Relaxed crystal structures

Rb4TeO5 (I4), relaxed in r2SCANh:
{"group": "I4", "cell": {"a": 8.329, "c": 5.848}, "sites": [["Rb", "8c", 0.0906, 0.2997, 0], ["Te", "2a", 0, 0, 0.4666], ["O", "2a", 0, 0, 0.1504], ["O", "8c", 0.0728, 0.2133, 0.5271]]}

Rb4WO5 (I4), relaxed in r2SCANh:
{"group": "I4", "cell": {"a": 8.335, "c": 5.76}, "sites": [["Rb", "8c", 0.1, 0.3009, 0], ["W", "2a", 0, 0, 0.4505], ["O", "2a", 0, 0, 0.1398], ["O", "8c", 0.0703, 0.2101, 0.5219]]}

Li4WO5 (P-1), relaxed in r2SCANh:
{"group": "P-1", "cell": {"a": 5.084, "b": 7.683, "c": 5.049, "alpha": 101.83, "beta": 101.31, "gamma": 108.47}, "sites": [["W", "2i", 0.2206, 0.2179, 0.1084], ["Li", "2i", 0.8071, 0.3019, 0.4293], ["Li", "2i", 0.3846, 0.3893, 0.6946], ["Li", "2i", 0.5967, 0.0984, 0.7784], ["Li", "1c", 0, 0.5, 0], ["Li", "1b", 0, 0, 0.5], ["O", "2i", 0.8254, 0.0417, 0.1314], ["O", "2i", 0.5679, 0.3356, 0.0506], ["O", "2i", 0.1881, 0.4275, 0.3333], ["O", "2i", 0.3903, 0.155, 0.4258], ["O", "2i", 0.0111, 0.2489, 0.7784]]}

Li4WO5 (I4), relaxed in r2SCANh:
{"group": "I4", "cell": {"a": 6.533, "c": 4.11}, "sites": [["Li", "8c", 0.1007, 0.3154, 0], ["W", "2a", 0, 0, 0.4578], ["O", "2a", 0, 0, 0.0129], ["O", "8c", 0.0869, 0.2728, 0.5128]]}

SrBe4O5 (C2), relaxed in r2SCANh:
{"group": "C2", "cell": {"a": 4.596, "b": 7.953, "c": 15.719, "beta": 96.81}, "sites": [["Sr", "2a", 0, 0.6667, 0], ["Sr", "4c", 0.1094, 0.3348, 0.2819], ["Be", "4c", 0.0411, 0.3337, 0.1016], ["Be", "4c", 0.0571, 0.0011, 0.1426], ["Be", "4c", 0.0759, 0.6675, 0.1841], ["Be", "4c", 0.1305, 0.6629, 0.3893], ["Be", "4c", 0.1675, 0.3192, 0.4577], ["Be", "4c", 0.1555, 0.0055, 0.4468], ["O", "2a", 0, 0.3309, 0], ["O", "4c", 0.7226, 0.0012, 0.1414], ["O", "4c", 0.7239, 0.334, 0.1421], ["O", "4c", 0.7251, 0.6682, 0.1438], ["O", "4c", 0.1274, 0.6669, 0.2861], ["O", "4c", 0.8101, 0.3269, 0.4357], ["O", "4c", 0.8053, -0.0033, 0.4352], ["O", "4c", 0.7953, 0.6653, 0.4127]]}

SrBe3O4 (P6322), relaxed in r2SCANh:
{"group": "P6_322", "cell": {"a": 4.576, "c": 8.905}, "sites": [["Sr", "2d", "2/3", "1/3", 0.25], ["Be", "2a", 0, 0, 0], ["Be", "4f", "1/3", "2/3", 0.0712], ["O", "2c", "1/3", "2/3", 0.25], ["O", "6g", 0.3344, 0, 0]]}

BaBe4O5 (C2), relaxed in r2SCANh:
{"group": "C2", "cell": {"a": 4.643, "b": 8.053, "c": 16.159, "beta": 96.31}, "sites": [["Ba", "2a", 0, 0.6667, 0], ["Ba", "4c", 0.1055, 0.3357, 0.2846], ["Be", "4c", 0.0394, 0.3337, 0.1023], ["Be", "4c", 0.055, 0.0007, 0.1433], ["Be", "4c", 0.0719, 0.6672, 0.1847], ["Be", "4c", 0.131, 0.6605, 0.3921], ["Be", "4c", 0.1708, 0.3153, 0.4594], ["Be", "4c", 0.1593, 0.0025, 0.4498], ["O", "2a", 0, 0.3329, 0], ["O", "4c", 0.7219, 0.0007, 0.1427], ["O", "4c", 0.7209, 0.3342, 0.143], ["O", "4c", 0.7217, 0.6672, 0.1438], ["O", "4c", 0.1171, 0.6667, 0.2874], ["O", "4c", 0.8126, 0.3234, 0.4373], ["O", "4c", 0.8089, -0.0059, 0.4374], ["O", "4c", 0.8033, 0.6606, 0.4181]]}

Li4O(SO4) (C2), relaxed in r2SCANh:
{"group": "C2", "cell": {"a": 15.337, "b": 4.598, "c": 6.201, "beta": 106.35}, "sites": [["S", "4c", 0.1103, 0.25, 0.2974], ["O", "4c", 0.331, 0.0832, 0.1432], ["O", "4c", 0.1934, 0.4273, 0.3673], ["O", "4c", 0.1131, 0.0592, 0.1061], ["O", "4c", 0.101, 0.0687, 0.4851], ["O", "4c", 0.0312, 0.4474, 0.2272], ["Li", "4c", 0.2281, 0.8623, 0.0626], ["Li", "4c", 0.3156, 0.2388, 0.3994], ["Li", "4c", 0.4236, 0.1815, 0.0328], ["Li", "4c", 0.408, 0.778, 0.2448]]}

(H3O)HSO4 (P1), relaxed in r2SCANh:
{"group": "P1", "cell": {"a": 5.941, "b": 6.489, "c": 4.397, "alpha": 93.18, "beta": 66.44, "gamma": 125.95}, "sites": [["S", "1a", 0, 0, 0], ["O", "1a", 0.2461, 0.2407, 1.0393], ["O", "1a", 0.8562, 0.0525, 0.8418], ["O", "1a", 0.0933, 0.8495, 0.817], ["O", "1a", 0.7379, 0.8215, 0.3613], ["O", "1a", 0.7211, 0.3558, 0.0726], ["H", "1a", 0.5238, 0.2952, 0.0632], ["H", "1a", 0.7875, 0.2466, -0.0322], ["H", "1a", 0.8847, 0.5494, -0.0384], ["H", "1a", 0.7833, 0.9102, 0.5452]]}

CaBe4O5 (C2), relaxed in r2SCANh:
{"group": "C2", "cell": {"a": 4.566, "b": 7.874, "c": 15.321, "beta": 96.58}, "sites": [["Ca", "2a", 0, 0.6667, 0], ["Ca", "4c", 0.0746, 0.3215, 0.2808], ["Be", "4c", 0.02, 0.3186, 0.1003], ["Be", "4c", 0.0259, -0.0027, 0.141], ["Be", "4c", 0.0553, 0.6585, 0.1827], ["Be", "4c", 0.1318, 0.6564, 0.3864], ["Be", "4c", 0.1671, 0.3162, 0.4563], ["Be", "4c", 0.1539, 0.003, 0.445], ["O", "2a", 0, 0.2717, 0], ["O", "4c", 0.6857, -0.0025, 0.1283], ["O", "4c", 0.6911, 0.3287, 0.1363], ["O", "4c", 0.6968, 0.6644, 0.159], ["O", "4c", 0.1575, 0.6474, 0.2839], ["O", "4c", 0.8093, 0.3232, 0.4334], ["O", "4c", 0.8027, -0.0052, 0.4367], ["O", "4c", 0.7897, 0.6639, 0.406]]}

SrBe4O5 (P1), relaxed in r2SCANh:
{"group": "P1", "cell": {"a": 4.587, "b": 4.587, "c": 31.407, "alpha": 90.42, "beta": 89.56, "gamma": 119.91}, "sites": [["Sr", "1a", 0.6667, 0.3333, 0.999], ["Sr", "1a", 0.3577, 0.6497, 0.2947], ["Sr", "1a", 0.6895, 0.3279, 0.4345], ["Sr", "1a", 0.3509, 0.6668, 0.5762], ["Sr", "1a", 0.6792, 0.3377, 0.7178], ["Sr", "1a", 0.34, 0.6742, 0.8595], ["Be", "1a", 0.3172, 0.6303, 0.0534], ["Be", "1a", 0.6703, 0.3077, 0.0877], ["Be", "1a", -0.0265, -0.0449, 0.0734], ["Be", "1a", 0.3138, -0.063, 0.1344], ["Be", "1a", -0.0235, 0.2822, 0.1607], ["Be", "1a", 0.6576, 0.6054, 0.1606], ["Be", "1a", 0.3223, 0.6449, 0.2076], ["Be", "1a", 0.005, -0.043, 0.2127], ["Be", "1a", 0.6627, 0.2954, 0.2409], ["Be", "1a", 0.6952, 0.3248, 0.343], ["Be", "1a", 0.0259, -0.01, 0.3637], ["Be", "1a", 0.3587, 0.6588, 0.3842], ["Be", "1a", 0.354, 0.6637, 0.4852], ["Be", "1a", 0.02, -0.0026, 0.5053], ["Be", "1a", 0.6861, 0.3317, 0.5255], ["Be", "1a", 0.6826, 0.3351, 0.6267], ["Be", "1a", 0.015, 0.0023, 0.6469], ["Be", "1a", 0.3476, 0.6697, 0.6671], ["Be", "1a", 0.3441, 0.6726, 0.7683], ["Be", "1a", 0.01, 0.0063, 0.7884], ["Be", "1a", 0.6763, 0.3407, 0.8086], ["Be", "1a", 0.6696, 0.3407, 0.9096], ["Be", "1a", 0.001, 0.0056, 0.93], ["Be", "1a", 0.3323, 0.6747, 0.9509], ["O", "1a", 0.3254, 0.6874, 0.0018], ["O", "1a", 0.7069, 0.3334, 0.2922], ["O", "1a", 0.3554, 0.6632, 0.4346], ["O", "1a", 0.6847, 0.3338, 0.5761], ["O", "1a", 0.3455, 0.6715, 0.7176], ["O", "1a", 0.6757, 0.3441, 0.8592], ["O", "1a", 0.3085, -0.0519, 0.0809], ["O", "1a", -0.0276, 0.2819, 0.0656], ["O", "1a", 0.6511, 0.6158, 0.0678], ["O", "1a", 0.6668, 0.2932, 0.1407], ["O", "1a", -0.0015, -0.0486, 0.1546], ["O", "1a", 0.3256, 0.6277, 0.1551], ["O", "1a", 0.3168, -0.0516, 0.2299], ["O", "1a", -0.0173, 0.2913, 0.2169], ["O", "1a", 0.6504, 0.6156, 0.2179], ["O", "1a", 0.3607, -0.0096, 0.3631], ["O", "1a", 0.0258, 0.3243, 0.364], ["O", "1a", 0.692, 0.6558, 0.3642], ["O", "1a", 0.3543, -0.0024, 0.5054], ["O", "1a", 0.0201, 0.3317, 0.5052], ["O", "1a", 0.686, 0.6635, 0.5052], ["O", "1a", 0.3493, 0.0024, 0.6468], ["O", "1a", 0.0152, 0.3366, 0.6469], ["O", "1a", 0.681, 0.6683, 0.6469], ["O", "1a", 0.3443, 0.0065, 0.7885], ["O", "1a", 0.0101, 0.3406, 0.7884], ["O", "1a", 0.6761, 0.6723, 0.7883], ["O", "1a", 0.3351, 0.0052, 0.9291], ["O", "1a", 0.0018, 0.3404, 0.9301], ["O", "1a", 0.6664, 0.6718, 0.9306]]}

SrBe4O5 (C2/c), relaxed in r2SCANh:
{"group": "C2/c", "cell": {"a": 4.596, "b": 7.954, "c": 31.413, "beta": 96.81}, "sites": [["Sr", "4e", 0, 0.0047, 0.25], ["Sr", "8f", 0.1088, 0.6727, 0.3911], ["Be", "8f", 0.0409, 0.6717, 0.3008], ["Be", "8f", 0.0569, 0.3392, 0.3214], ["Be", "8f", 0.0757, 0.0056, 0.3421], ["Be", "8f", 0.1303, 0.0013, 0.4447], ["Be", "8f", 0.1627, 0.6518, 0.4791], ["Be", "8f", 0.1607, 0.339, 0.4737], ["O", "4e", 0, 0.6689, 0.25], ["O", "8f", 0.7224, 0.3393, 0.3208], ["O", "8f", 0.7237, 0.6721, 0.3211], ["O", "8f", 0.7249, 0.0063, 0.322], ["O", "8f", 0.1277, 0.0053, 0.3932], ["O", "8f", 0.8115, 0.6614, 0.4686], ["O", "8f", 0.804, 0.3318, 0.4672], ["O", "8f", 0.795, 0.0003, 0.4563]]}
